Relaxed structures: I4/mcm CuAl2(101) on P63mc CdS(11-20)

6 cells of CuAl2(101) on 3 of CdS(11-20), with [13-1] along [1-101]; the film is strained by +4.9% and +0.8% in the plane and −2.8% along its normal. The learned potential PET-MAD placed the film on the substrate, for up to three pairs of terminations. DFT then relaxed up to 6 Å on each side of the interface, with the rest of the substrate held and the rest of the film rigid, and the same atoms of each slab alone.

The interface (84 Al, 54 Cd, 42 Cu and 54 S atoms), relaxed in r2SCAN+rVV10:
234
Lattice="6.7608 7.1867 0 -13.5215 7.1867 0 0 0 43.2" pbc="T T F"
S 0.743 2.268 6.61
S -2.638 4.918 6.615
S 4.123 4.918 6.615
S -6.018 9.455 6.61
S 0.743 9.455 6.61
S -2.638 12.104 6.615
Cd -3.713 2.802 7.229
Cd -7.093 4.382 7.229
Cd -0.332 4.382 7.229
Cd -10.474 9.989 7.229
Cd -3.713 9.989 7.229
Cd -7.093 11.569 7.229
Cd -0.008 1.165 8.732
Cd -10.15 6.02 8.735
Cd -3.39 6.02 8.735
Cd 3.371 6.02 8.735
Cd -6.769 8.352 8.732
Cd -0.008 8.352 8.732
S -5.955 5.948 8.832
S 0.806 5.948 8.832
S -9.335 8.425 8.832
S -2.574 8.425 8.832
S 4.187 8.425 8.832
S -5.955 13.135 8.832
Cd -3.404 2.417 10.925
S 0.809 2.373 10.853
Cd -6.784 4.767 10.925
S -2.571 4.813 10.855
Cd -0.023 4.767 10.925
S 4.19 4.813 10.855
Cd -10.165 9.604 10.925
S -5.952 9.56 10.853
Cd -3.404 9.604 10.925
S 0.809 9.56 10.853
Cd -6.784 11.954 10.925
S -2.571 11.999 10.855
Cd 0.003 1.198 12.951
Cd -10.138 5.989 12.951
S -5.918 5.989 12.951
Cd -3.378 5.989 12.951
S 0.842 5.989 12.951
Cd 3.383 5.989 12.951
S -9.299 8.385 12.951
Cd -6.758 8.385 12.951
S -2.538 8.384 12.951
Cd 0.003 8.385 12.951
S 4.223 8.385 12.951
S -5.918 13.176 12.951
Cd -3.378 2.396 15.025
S 0.842 2.396 15.025
Cd -6.758 4.791 15.025
S -2.538 4.791 15.025
Cd 0.003 4.791 15.025
S 4.223 4.791 15.025
Cd -10.138 9.582 15.025
S -5.918 9.582 15.025
Cd -3.378 9.582 15.025
S 0.842 9.582 15.025
Cd -6.758 11.978 15.025
S -2.538 11.978 15.025
Cd 0.003 1.198 17.1
Cd -10.138 5.989 17.1
S -5.918 5.989 17.1
Cd -3.378 5.989 17.1
S 0.842 5.989 17.1
Cd 3.383 5.989 17.1
S -9.299 8.385 17.1
Cd -6.758 8.385 17.1
S -2.538 8.384 17.1
Cd 0.003 8.385 17.1
S 4.223 8.385 17.1
S -5.918 13.176 17.1
Cd -6.816 4.707 19.085
S 4.233 4.819 19.15
Cd -10.166 9.63 19.124
S 0.871 9.552 19.149
S -2.575 11.957 19.148
Cd -3.36 2.408 19.154
S 0.82 2.42 19.182
S -2.534 4.791 19.198
Cd 0.019 4.816 19.199
S -5.955 9.584 19.193
Cd -3.422 9.577 19.174
Cd -6.756 11.994 19.176
S -2.504 8.236 21.1
S -5.863 13.366 21.121
S -6.097 5.841 21.219
Cd -3.579 5.957 21.162
Cd -10.096 6.089 21.18
Cd 3.452 6.119 21.177
Cd -6.853 8.255 21.164
Cd 0.023 8.322 21.188
S -9.363 8.481 21.222
S -2.504 1.332 21.294
S 0.921 5.969 21.284
Cd 0.033 1.373 21.364
S -8.787 11.982 22.947
S -2.776 11.624 23.049
Cd -6.09 11.881 23.108
S -5.817 9.263 23.228
S 0.817 9.601 23.231
S 0.735 2.832 23.401
Cd -6.995 4.916 23.435
Cd -3.202 8.925 23.427
Cd -9.823 9.708 23.448
Cd -3.402 2.079 23.523
Cd 1.041 5.58 23.823
S -3.252 5.666 23.763
Al 0.575 8.274 25.138
Al 4.985 5.46 25.159
Al -9.478 7.735 25.197
Al -3.622 11.36 25.18
Al -0.588 3.015 25.259
Al -4.901 6.27 25.267
Cu -2.834 4.061 25.385
Cu -11.689 9.008 25.354
Cu -7.311 6.509 25.516
Cu 2.731 6.648 25.462
Al -6.2 8.863 25.548
Cu -1.793 9.059 25.571
Cu -6.138 11.481 25.595
Al -1.787 6.58 25.67
Al -11.817 6.51 25.911
Al -2.716 1.542 26.035
Al 2.879 4.155 26.134
Al -7.21 4.063 26.156
Al 0.668 5.859 26.867
Al -3.822 8.315 26.883
Al -8.06 10.57 26.901
Al -0.205 1.02 26.967
Al -4.741 3.424 26.967
Al -9.28 5.867 27.073
Cu -8.049 8.069 27.248
Cu 0.911 3.271 27.262
Cu -3.577 5.687 27.264
Cu 1.966 8.054 27.285
Cu -2.535 10.507 27.303
Cu -7.031 12.912 27.293
Al -1.665 3.979 27.605
Al -10.636 8.678 27.623
Al -6.18 6.266 27.744
Al 3.921 6.307 27.674
Al -0.532 8.722 27.661
Al -5.037 11.065 27.695
Al -2.844 1.766 28.784
Al 2.771 4.105 28.837
Al -11.851 6.53 28.783
Al -1.703 6.53 28.75
Al -6.19 8.88 28.768
Al -7.375 4.068 28.87
Cu 0.23 4.748 29.099
Cu -4.246 7.139 29.115
Cu 5.864 7.148 29.123
Cu -8.737 9.547 29.09
Cu 1.394 9.52 29.134
Cu -3.131 11.936 29.151
Al 0.358 2.201 29.483
Al -4.127 4.575 29.485
Al -8.645 7.014 29.526
Al 1.479 6.968 29.495
Al -3.024 9.365 29.492
Al -7.526 11.775 29.483
Al -1.693 3.932 30.561
Al -6.2 6.327 30.561
Al 3.941 6.327 30.561
Al -10.707 8.723 30.561
Al -0.566 8.723 30.561
Al -5.074 11.119 30.561
Cu -1.569 1.365 30.942
Cu -6.076 3.761 30.942
Cu -10.584 6.157 30.942
Cu -0.442 6.157 30.942
Cu -4.95 8.552 30.942
Cu -9.457 10.948 30.942
Al 1.497 4.37 31.284
Al -3.01 6.766 31.284
Al -7.518 9.161 31.284
Al 2.624 9.161 31.284
Al -1.884 11.557 31.284
Al -6.391 13.952 31.284
Al 0.299 2.202 32.42
Al -4.209 4.598 32.42
Al -8.716 6.993 32.42
Al 1.425 6.993 32.42
Al -3.082 9.389 32.42
Al -7.589 11.784 32.42
Cu -2.261 2.819 32.734
Cu -6.768 5.214 32.734
Cu 3.373 5.214 32.734
Cu -11.275 7.61 32.734
Cu -1.134 7.61 32.734
Cu -5.641 10.005 32.734
Al -1.025 5.036 33.128
Al -5.532 7.432 33.128
Al 4.609 7.432 33.128
Al -10.039 9.828 33.128
Al 0.102 9.828 33.128
Al -4.405 12.223 33.128
Al 1.461 4.363 34.155
Al -3.046 6.758 34.155
Al -7.554 9.154 34.155
Al 2.588 9.154 34.155
Al -1.919 11.55 34.155
Al -6.427 13.945 34.155
Cu 1.519 1.832 34.574
Cu -2.988 4.227 34.574
Cu -7.496 6.623 34.574
Cu 2.646 6.623 34.574
Cu -1.862 9.018 34.574
Cu -6.369 11.414 34.574
Al -1.046 2.543 34.925
Al -5.553 4.939 34.925
Al 4.588 4.939 34.925
Al -10.061 7.334 34.925
Al 0.081 7.334 34.925
Al -4.427 9.73 34.925
Al -1.16 5.112 36.042
Al -5.667 7.508 36.042
Al 4.474 7.508 36.042
Al -10.174 9.903 36.042
Al -0.033 9.903 36.042
Al -4.54 12.299 36.042
Cu 0.845 3.375 36.406
Cu -3.662 5.771 36.406
Cu -8.17 8.166 36.406
Cu 1.971 8.166 36.406
Cu -2.536 10.562 36.406
Cu -7.043 12.957 36.406
Al 0.348 0.915 36.617
Al -4.159 3.311 36.617
Al -8.667 5.706 36.617
Al 1.475 5.706 36.617
Al -3.033 8.102 36.617
Al -7.54 10.497 36.617

The strained slab of I4/mcm CuAl2(101) alone (84 Al and 42 Cu atoms), relaxed in r2SCAN+rVV10:
126
Lattice="6.7608 7.1867 0 -13.5215 7.1867 0 0 0 25.6" pbc="T T F"
Al -0.579 3.141 7.094
Al -5.087 5.536 7.094
Al 5.055 5.537 7.094
Al -9.594 7.932 7.094
Al 0.547 7.932 7.094
Al -3.96 10.328 7.094
Cu 1.641 1.823 7.351
Cu -2.866 4.219 7.351
Cu -7.373 6.614 7.351
Cu 2.768 6.615 7.351
Cu -1.74 9.01 7.351
Cu -6.247 11.406 7.351
Al -2.811 1.683 7.791
Al -7.319 4.079 7.79
Al 2.823 4.079 7.791
Al -11.826 6.474 7.791
Al -1.685 6.475 7.79
Al -6.192 8.87 7.791
Al -0.31 1.032 8.81
Al -4.817 3.427 8.81
Al -9.324 5.823 8.81
Al 0.817 5.823 8.81
Al -3.69 8.219 8.81
Al -8.197 10.614 8.81
Cu 0.875 3.303 9.177
Cu -3.632 5.698 9.177
Cu -8.139 8.094 9.178
Cu 2.002 8.094 9.177
Cu -2.505 10.489 9.178
Cu -7.012 12.885 9.178
Al -1.667 3.96 9.523
Al -6.175 6.356 9.523
Al 3.967 6.356 9.523
Al -10.682 8.752 9.523
Al -0.541 8.751 9.523
Al -5.048 11.147 9.523
Al -2.883 1.751 10.661
Al -7.39 4.147 10.661
Al 2.751 4.147 10.661
Al -11.897 6.543 10.661
Al -1.756 6.542 10.661
Al -6.263 8.938 10.661
Cu 0.217 4.785 11.001
Cu -4.29 7.181 11.002
Cu 5.851 7.181 11.002
Cu -8.797 9.576 11.001
Cu 1.344 9.576 11.002
Cu -3.163 11.972 11.002
Al 0.32 2.223 11.373
Al -4.187 4.618 11.373
Al -8.694 7.014 11.373
Al 1.447 7.014 11.373
Al -3.06 9.409 11.373
Al -7.567 11.805 11.373
Al -1.745 3.974 12.428
Al -6.252 6.37 12.428
Al 3.889 6.37 12.428
Al -10.759 8.765 12.428
Al -0.618 8.765 12.428
Al -5.125 11.161 12.428
Cu -1.621 1.408 12.809
Cu -6.128 3.803 12.809
Cu -10.635 6.199 12.809
Cu -0.494 6.199 12.809
Cu -5.001 8.595 12.809
Cu -9.508 10.99 12.809
Al 1.445 4.412 13.151
Al -3.062 6.808 13.151
Al -7.569 9.203 13.151
Al 2.572 9.203 13.151
Al -1.935 11.599 13.151
Al -6.442 13.995 13.151
Al 0.247 2.244 14.287
Al -4.26 4.64 14.287
Al -8.767 7.036 14.287
Al 1.374 7.036 14.287
Al -3.133 9.431 14.287
Al -7.641 11.827 14.287
Cu -2.312 2.861 14.601
Cu -6.82 5.256 14.601
Cu 3.322 5.256 14.601
Cu -11.327 7.652 14.601
Cu -1.186 7.652 14.601
Cu -5.693 10.048 14.601
Al -1.076 5.079 14.995
Al -5.584 7.474 14.995
Al 4.558 7.474 14.995
Al -10.091 9.87 14.995
Al 0.05 9.87 14.995
Al -4.457 12.265 14.995
Al 1.409 4.405 16.022
Al -3.098 6.801 16.022
Al -7.605 9.196 16.022
Al 2.536 9.196 16.022
Al -1.971 11.592 16.022
Al -6.478 13.987 16.022
Cu 1.467 1.874 16.441
Cu -3.04 4.269 16.441
Cu -7.547 6.665 16.441
Cu 2.594 6.665 16.441
Cu -1.913 9.061 16.441
Cu -6.42 11.456 16.441
Al -1.098 2.585 16.793
Al -5.605 4.981 16.793
Al 4.536 4.981 16.793
Al -10.112 7.377 16.793
Al 0.029 7.377 16.793
Al -4.478 9.772 16.793
Al -1.212 5.155 17.909
Al -5.719 7.55 17.909
Al 4.422 7.55 17.909
Al -10.226 9.946 17.909
Al -0.085 9.946 17.909
Al -4.592 12.341 17.909
Cu 0.793 3.418 18.273
Cu -3.714 5.813 18.273
Cu -8.221 8.209 18.273
Cu 1.92 8.209 18.273
Cu -2.587 10.604 18.273
Cu -7.094 13 18.273
Al 0.296 0.957 18.484
Al -4.211 3.353 18.484
Al -8.718 5.748 18.484
Al 1.423 5.748 18.484
Al -3.084 8.144 18.484
Al -7.591 10.54 18.484
